Relaxed crystal structures

NaLiSi2 (C2/c), relaxed in r2SCAN:
{"group": "C2/c", "cell": {"a": 12.03, "b": 5.908, "c": 11.618, "beta": 124.38}, "sites": [["Li", "8f", 0.146, 0.0733, 0.4099], ["Na", "8f", 0.1304, 0.29, 0.1305], ["Si", "8f", 0.0596, 0.2008, 0.6908], ["Si", "8f", 0.107, 0.477, 0.8614]]}

Na2SnSi (C2/c), relaxed in r2SCAN:
{"group": "C2/c", "cell": {"a": 12.344, "b": 6.438, "c": 11.81, "beta": 112.79}, "sites": [["Na", "8f", 0.1248, 0.0953, 0.472], ["Na", "8f", 0.158, 0.334, 0.1708], ["Si", "8f", 0.0754, 0.1257, 0.708], ["Sn", "8f", 0.0949, 0.4155, 0.8757]]}

K2SnSi (C2/c), relaxed in r2SCAN:
{"group": "C2/c", "cell": {"a": 13.609, "b": 7.023, "c": 12.934, "beta": 112.87}, "sites": [["K", "8f", 0.1274, 0.1007, 0.4709], ["K", "8f", 0.1564, 0.3446, 0.1641], ["Si", "8f", 0.0689, 0.1341, 0.7119], ["Sn", "8f", 0.0858, 0.4012, 0.8644]]}

KNaSnSi (C2/c), relaxed in r2SCAN:
{"group": "C2/c", "cell": {"a": 13.949, "b": 6.791, "c": 13.589, "beta": 124.15}, "sites": [["Na", "8f", 0.1394, 0.0632, 0.4049], ["K", "8f", 0.133, 0.2881, 0.1328], ["Si", "8f", 0.0534, 0.2097, 0.6986], ["Sn", "8f", 0.1117, 0.4763, 0.8659]]}

NaSi (P-43n), relaxed in r2SCAN:
{"group": "P-43n", "cell": {"a": 11.457}, "sites": [["Na", "8e", 0.3342, 0.3342, 0.3342], ["Na", "24i", 0.337, 0.143, 0.0686], ["Si", "8e", 0.0743, 0.0743, 0.0743], ["Si", "24i", 0.0686, 0.3238, 0.4201]]}
